Relaxed structures: YTa2Ni9

One point defect at a time was put into YTa2Ni9: Ni vacancy (10-fold site); Ta vacancy. The perfect cell has 36 atoms. Its lattice was held, and the atoms relaxed.

YTa2Ni9 (R-3m), relaxed in r2SCAN:
{"group": "R-3m", "cell": {"a": 4.772, "c": 23.325}, "sites": [["Ni", "3b", 0, 0, 0.5], ["Ni", "6c", 0, 0, 0.3336], ["Ni", "18h", 0.0051, 0.5026, 0.9131], ["Ta", "6c", 0, 0, 0.1418], ["Y", "3a", 0, 0, 0]]}

YTa2Ni9 (R-3m), relaxed in PBEsol:
{"group": "R-3m", "cell": {"a": 4.754, "c": 23.228}, "sites": [["Ni", "3b", 0, 0, 0.5], ["Ni", "6c", 0, 0, 0.3336], ["Ni", "18h", 0.0052, 0.5026, 0.9132], ["Ta", "6c", 0, 0, 0.1417], ["Y", "3a", 0, 0, 0]]}

A neutral Ni vacancy (10-fold site) in YTa2Ni9 (R-3m), 36-atom cell, relaxed in r2SCAN:
35
Lattice="0 -2.7551 7.775 7.1581 4.1327 0 -7.1581 4.1327 0" pbc="T T T"
Ni -4.757 2.759 0.02
Y -2.381 4.133 0.019
Ni -1.231 2.069 2.03
Ni 1.197 2.06 1.988
Ni 3.551 2.062 2.025
Ni -4.791 4.162 2.045
Ni -0.005 4.151 2.035
Ni 4.745 4.168 2.012
Ni -1.182 6.198 2.004
Ni 1.167 6.193 2.04
Ni -3.602 2.084 2.159
Ta -0.042 0.02 3.277
Ta -2.379 4.128 3.31
Ta 2.401 4.129 3.295
Ni 0.015 2.725 3.896
Ni 4.795 2.767 3.889
Ni -5.065 2.922 4.031
Ta 2.419 1.417 4.421
Ta -0.015 5.457 4.418
Ta -2.405 1.394 4.478
Ni -1.026 -0.742 5.714
Ni 0.133 1.251 5.715
Ni -4.789 1.376 5.731
Ni -3.589 3.46 5.727
Ni 4.793 1.347 5.752
Ni -1.208 3.392 5.765
Ni 1.239 3.442 5.757
Ni 3.615 3.487 5.765
Ni -4.761 2.742 7.734
Ni -2.369 -1.357 7.773
Ni -0.008 -0.001 7.75
Y 2.405 1.377 7.771
Ni 0.026 2.715 7.757
Ni -2.393 4.126 7.769
Y 0.004 5.495 7.764

A neutral Ni vacancy (10-fold site) in YTa2Ni9 (R-3m), 36-atom cell, relaxed in PBEsol:
35
Lattice="0 -2.7446 7.7428 7.1306 4.1169 0 -7.1306 4.1169 0" pbc="T T T"
Ni -4.736 2.749 0.021
Y -2.372 4.118 0.018
Ni -1.227 2.063 2.019
Ni 1.193 2.052 1.981
Ni 3.537 2.053 2.014
Ni -4.772 4.146 2.033
Ni -0.004 4.135 2.025
Ni 4.726 4.152 2.001
Ni -1.178 6.173 1.992
Ni 1.162 6.169 2.029
Ni -3.588 2.076 2.15
Ta -0.043 0.02 3.257
Ta -2.371 4.112 3.294
Ta 2.392 4.114 3.282
Ni 0.012 2.714 3.881
Ni 4.777 2.757 3.872
Ni -5.045 2.911 4.012
Ta 2.41 1.41 4.407
Ta -0.014 5.436 4.403
Ta -2.391 1.386 4.465
Ni -1.017 -0.743 5.693
Ni 0.138 1.244 5.694
Ni 4.776 1.342 5.728
Ni -4.775 1.373 5.71
Ni -3.578 3.45 5.707
Ni -1.205 3.377 5.743
Ni 1.235 3.428 5.734
Ni 3.602 3.478 5.742
Ni -2.36 -1.349 7.741
Ni 0 -0.006 7.72
Y 2.397 1.374 7.739
Ni -4.754 2.738 7.701
Ni 0.026 2.702 7.725
Ni -2.385 4.111 7.737
Y 0.003 5.471 7.73

A neutral Ta vacancy in YTa2Ni9 (R-3m), 36-atom cell, relaxed in r2SCAN:
35
Lattice="0 -2.7551 7.775 7.1581 4.1327 0 -7.1581 4.1327 0" pbc="T T T"
Ni 0 2.741 0.022
Ni 0 5.523 0
Ni -2.368 6.893 0.01
Ni 2.368 6.893 0.01
Y 0 -0.01 0.136
Ni -3.569 2.058 2.006
Ni -1.25 2.118 2.038
Ni 1.25 2.118 2.038
Ni 3.569 2.058 2.006
Ni 0 4.15 2.009
Ni -4.701 4.155 2.034
Ni 4.701 4.155 2.034
Ni -1.207 6.127 2.042
Ni 1.207 6.127 2.042
Ta -2.385 4.131 3.358
Ta 2.385 4.131 3.358
Ni -4.737 2.733 3.885
Ni 4.737 2.733 3.885
Ni 0 2.801 3.883
Ta -2.212 1.274 4.38
Ta 2.212 1.274 4.38
Ta 0 5.692 4.416
Ni -4.741 1.354 5.736
Ni 4.741 1.354 5.736
Ni -3.536 3.429 5.725
Ni 3.536 3.429 5.725
Ni -1.193 3.497 5.736
Ni 1.193 3.497 5.736
Ni -1.18 -0.687 5.78
Ni 1.18 -0.687 5.78
Ni 0 1.367 5.774
Ni -2.371 -1.381 7.773
Ni 2.371 -1.381 7.773
Y -2.398 1.384 7.756
Y 2.398 1.384 7.756

A neutral Ta vacancy in YTa2Ni9 (R-3m), 36-atom cell, relaxed in PBEsol:
35
Lattice="0 -2.7446 7.7428 7.1306 4.1169 0 -7.1306 4.1169 0" pbc="T T T"
Ni 0 2.73 0.021
Ni -2.36 6.866 0.008
Ni 2.36 6.866 0.008
Y 0 -0.008 0.132
Ni -3.555 2.05 1.997
Ni -1.242 2.104 2.026
Ni 1.242 2.104 2.026
Ni 3.555 2.05 1.997
Ni -4.689 4.139 2.022
Ni 0 4.134 2.001
Ni 4.689 4.139 2.022
Ni -1.2 6.11 2.029
Ni 1.2 6.11 2.029
Ta -2.376 4.115 3.337
Ta 2.376 4.115 3.337
Ni -4.721 2.725 3.868
Ni 4.721 2.725 3.868
Ni 0 2.786 3.867
Ta -2.214 1.276 4.371
Ta 2.214 1.276 4.371
Ta 0 5.661 4.402
Ni -4.723 1.348 5.714
Ni 4.723 1.348 5.714
Ni -3.523 3.416 5.704
Ni 3.523 3.416 5.704
Ni -1.189 3.481 5.714
Ni 1.189 3.481 5.714
Ni -1.176 -0.684 5.758
Ni 1.176 -0.684 5.758
Ni 0 1.361 5.752
Ni -2.364 -1.377 7.739
Ni 2.364 -1.377 7.739
Y -2.386 1.377 7.728
Y 2.386 1.377 7.728
Ni 0 2.758 7.742
